Relaxed structures: C2/m GaTe(20-1) on Cmcm KCuO2(110)

2 cells of GaTe(20-1) on 3 of KCuO2(110), with [010] along [1-12]; the film is strained by +4.1% and −0.1% in the plane and −1.8% along its normal. The learned potential PET-MAD placed the film on the substrate, for up to three pairs of terminations. DFT then relaxed up to 6 Å on each side of the interface, with the rest of the substrate held and the rest of the film rigid, and the same atoms of each slab alone.

The interface (36 Cu, 36 Ga, 36 K, 72 O and 36 Te atoms), relaxed in r2SCAN+rVV10:
216
Lattice="5.4063 6.1815 0 -10.8126 6.1815 0 0 0 60.48" pbc="T T F"
K -1.35 0.856 7.72
K -6.756 7.038 7.72
K -1.35 7.038 7.72
O -5.388 5.05 8.609
O 0.019 5.05 8.609
O -8.122 5.05 8.614
O -2.715 5.05 8.614
O 2.691 5.05 8.614
O -5.388 11.231 8.609
Cu -6.755 3.885 8.859
Cu -4.052 3.853 8.855
Cu -1.349 3.885 8.859
Cu 1.355 3.853 8.855
Cu -4.052 10.035 8.855
Cu -6.755 10.067 8.859
O -2.688 2.685 9.148
O -0.011 2.684 9.142
O -8.094 8.867 9.148
O -5.417 8.866 9.142
O -2.688 8.867 9.148
O -0.011 8.866 9.142
K -9.46 6.824 10.166
K -4.054 6.824 10.166
K 1.352 6.824 10.166
K -1.351 2.689 11.733
K -6.757 8.871 11.733
K -1.351 8.871 11.733
O 0.025 0.595 12.588
O -8.135 6.777 12.588
O -5.381 6.777 12.588
O -2.729 6.777 12.588
O 0.025 6.777 12.588
O 2.678 6.777 12.588
Cu -9.461 5.602 13.024
Cu -4.055 5.602 13.024
Cu 1.352 5.602 13.024
Cu -6.758 5.657 13.004
Cu -1.352 5.657 13.004
Cu 4.055 5.657 13.004
O -5.432 4.483 13.44
O -2.678 4.483 13.44
O -0.026 4.483 13.44
O 2.729 4.483 13.44
O -5.432 10.664 13.44
O -2.678 10.664 13.44
K -4.055 2.365 14.225
K 1.352 2.365 14.225
K -4.055 8.547 14.225
K -6.758 4.209 15.835
K -1.352 4.209 15.835
K -6.758 10.39 15.835
O -2.729 2.091 16.621
O 0.026 2.091 16.621
O -8.135 8.273 16.621
O -5.381 8.273 16.621
O -2.729 8.273 16.621
O 0.026 8.273 16.621
Cu -1.352 0.972 17.036
Cu -6.758 7.154 17.036
Cu -1.352 7.154 17.036
Cu -9.461 7.098 17.057
Cu -4.055 7.098 17.057
Cu 1.352 7.098 17.057
O -8.084 5.979 17.472
O -5.432 5.979 17.472
O -2.678 5.979 17.472
O -0.025 5.979 17.472
O 2.729 5.979 17.472
O -5.432 12.16 17.472
K -4.055 3.862 18.258
K 1.352 3.862 18.258
K -4.055 10.043 18.258
K -6.758 5.705 19.867
K -1.352 5.705 19.867
K 4.055 5.705 19.867
O -5.381 3.588 20.653
O -2.729 3.588 20.653
O 0.025 3.588 20.653
O 2.678 3.588 20.653
O -5.381 9.769 20.653
O -2.729 9.769 20.653
Cu -4.055 2.413 21.089
Cu 1.352 2.413 21.089
Cu -1.352 2.469 21.068
Cu -6.758 8.65 21.068
Cu -4.055 8.594 21.089
Cu -1.352 8.65 21.068
O -0.025 1.294 21.504
O -8.084 7.475 21.504
O -5.432 7.475 21.504
O -2.678 7.475 21.504
O -0.025 7.475 21.504
O 2.729 7.475 21.504
K -4.055 5.358 22.29
K 1.352 5.358 22.29
K -4.055 11.539 22.29
K -1.352 1.02 23.9
K -6.758 7.201 23.9
K -1.352 7.201 23.9
O -8.135 5.084 24.686
O -5.381 5.084 24.686
O -2.729 5.084 24.686
O 0.026 5.084 24.686
O 2.678 5.084 24.686
O -5.381 11.265 24.686
Cu -4.055 3.909 25.121
Cu 1.352 3.909 25.121
Cu -6.758 3.965 25.101
Cu -1.352 3.965 25.101
Cu -6.758 10.146 25.101
Cu -4.055 10.091 25.121
O -2.679 2.797 25.535
O -0.025 2.801 25.541
O -8.084 8.983 25.544
O -5.432 8.983 25.543
O -2.678 8.982 25.538
O -0.024 8.98 25.536
K -9.463 6.882 26.363
K -4.056 6.88 26.371
K 1.349 6.878 26.399
K -1.386 2.706 27.967
K -6.765 8.902 27.981
K -1.335 8.886 27.966
O 0.008 0.636 28.881
O -8.136 6.822 28.874
O -5.394 6.829 28.898
O -2.728 6.824 28.883
O 0.016 6.842 28.934
O 2.68 6.851 28.983
Cu -9.467 5.629 29.214
Cu -4.061 5.633 29.226
Cu -6.763 5.674 29.228
Cu -1.358 5.677 29.233
Cu 1.345 5.653 29.285
Cu 4.047 5.684 29.285
O -5.43 4.486 29.533
O -2.695 4.481 29.519
O -0.024 4.49 29.516
O -2.69 10.665 29.525
O 2.714 4.506 29.62
O -5.429 10.668 29.562
K 1.311 2.486 30.233
K -4.032 8.646 30.266
K -4.079 2.511 30.427
Te -9.432 5.943 32.657
Te -6.755 9.054 32.662
Te -0.162 3.729 33.38
Te -5.195 5.112 33.4
Te 2.563 6.812 33.386
Te -2.496 8.204 33.469
Ga -8.956 8.212 33.998
Ga -6.224 11.322 33.959
Ga -7.715 4.595 34.205
Ga -5.058 7.667 34.211
Ga -2.011 2.62 35.003
Ga 0.697 5.701 34.986
Ga -3.906 4.115 35.584
Ga -1.184 7.186 35.617
Ga 1.812 2.131 36.405
Ga 4.526 5.216 36.377
Ga -7.786 4.673 36.627
Ga -5.082 7.76 36.633
Te 1.997 4.688 37.146
Te -0.715 1.587 37.157
Te -3.052 6.088 37.213
Te -0.349 9.179 37.213
Te -7.3 6.954 37.935
Te -4.597 10.044 37.935
Te -0.86 4.296 40.036
Te 1.843 7.386 40.036
Te -5.111 5.161 40.765
Te -2.408 8.252 40.765
Te -10.177 6.567 40.864
Te -7.474 9.658 40.864
Ga -3.078 3.492 41.333
Ga -0.374 6.582 41.333
Ga 0.807 2.94 41.629
Ga 3.51 6.03 41.629
Ga -6.979 4.056 42.378
Ga -4.275 7.147 42.378
Ga -8.873 5.521 43.005
Ga -6.17 8.612 43.005
Ga -3.138 3.546 43.75
Ga -0.435 6.637 43.75
Ga 0.748 2.996 44.044
Ga 3.451 6.087 44.044
Te -2.968 6.098 44.514
Te -0.264 9.189 44.514
Te -8.036 7.51 44.617
Te -5.333 10.6 44.617
Te -1.471 2.193 45.34
Te 1.232 5.284 45.34
Te -5.844 5.717 47.441
Te -3.141 8.807 47.441
Te -10.095 6.582 48.17
Te -7.392 9.673 48.17
Te -1.645 4.898 48.269
Te 1.058 7.989 48.269
Ga -8.061 4.906 48.756
Ga -5.358 7.997 48.756
Ga -4.175 4.366 49.021
Ga -1.472 7.457 49.021
Ga 1.544 2.396 49.785
Ga 4.247 5.486 49.785
Ga -0.337 3.876 50.416
Ga 2.366 6.967 50.416
Ga -8.117 5.004 51.169
Ga -5.414 8.094 51.169
Ga -4.222 4.442 51.428
Ga -1.519 7.533 51.428
Te -7.944 7.561 51.942
Te -5.241 10.652 51.942
Te -2.201 2.767 52.025
Te 0.502 5.858 52.025
Te -3.729 6.722 52.734
Te -1.026 9.813 52.734

The strained slab of C2/m GaTe(20-1) alone (36 Ga and 36 Te atoms), relaxed in r2SCAN+rVV10:
72
Lattice="5.4063 6.1815 0 -10.8126 6.1815 0 0 0 33.6" pbc="T T F"
Te -9.444 5.96 6.77
Te -6.74 9.05 6.77
Te -0.152 3.735 7.485
Te -5.213 5.119 7.543
Te 2.55 6.825 7.484
Te -2.51 8.21 7.543
Ga -8.949 8.236 8.071
Ga -6.246 11.328 8.071
Ga -7.743 4.586 8.316
Ga -5.04 7.677 8.316
Ga -2.013 2.623 9.093
Ga 0.691 5.714 9.093
Ga -3.903 4.112 9.7
Ga -1.2 7.202 9.7
Ga 1.818 2.129 10.483
Ga 4.521 5.22 10.483
Ga -7.795 4.679 10.734
Ga -5.092 7.77 10.734
Te -0.709 1.594 11.243
Te 1.994 4.684 11.244
Te -3.061 6.096 11.314
Te -0.358 9.187 11.314
Te -7.309 6.961 12.036
Te -4.606 10.052 12.036
Te -0.869 4.303 14.138
Te 1.834 7.394 14.138
Te -5.12 5.169 14.866
Te -2.416 8.259 14.866
Te -10.186 6.575 14.965
Te -7.483 9.666 14.965
Ga -3.086 3.499 15.434
Ga -0.383 6.59 15.434
Ga 0.799 2.947 15.73
Ga 3.502 6.038 15.73
Ga -6.987 4.064 16.479
Ga -4.284 7.155 16.479
Ga -8.882 5.529 17.106
Ga -6.179 8.62 17.106
Ga -3.146 3.554 17.851
Ga -0.443 6.645 17.851
Ga 0.739 3.004 18.145
Ga 3.442 6.095 18.145
Te -2.976 6.106 18.616
Te -0.273 9.197 18.616
Te -8.045 7.517 18.719
Te -5.341 10.608 18.719
Te -1.48 2.201 19.441
Te 1.223 5.292 19.441
Te -5.853 5.725 21.543
Te -3.15 8.815 21.543
Te -10.103 6.59 22.271
Te -7.4 9.681 22.271
Te -1.654 4.906 22.37
Te 1.049 7.996 22.37
Ga -8.07 4.914 22.857
Ga -5.367 8.005 22.857
Ga -4.184 4.374 23.122
Ga -1.48 7.464 23.122
Ga 1.536 2.403 23.887
Ga 4.239 5.494 23.887
Ga -0.345 3.884 24.518
Ga 2.358 6.974 24.518
Ga -8.126 5.011 25.271
Ga -5.422 8.102 25.271
Ga -4.231 4.45 25.529
Ga -1.527 7.541 25.529
Te -7.953 7.569 26.044
Te -5.25 10.659 26.044
Te -2.21 2.775 26.126
Te 0.493 5.866 26.126
Te -3.737 6.73 26.836
Te -1.034 9.821 26.836
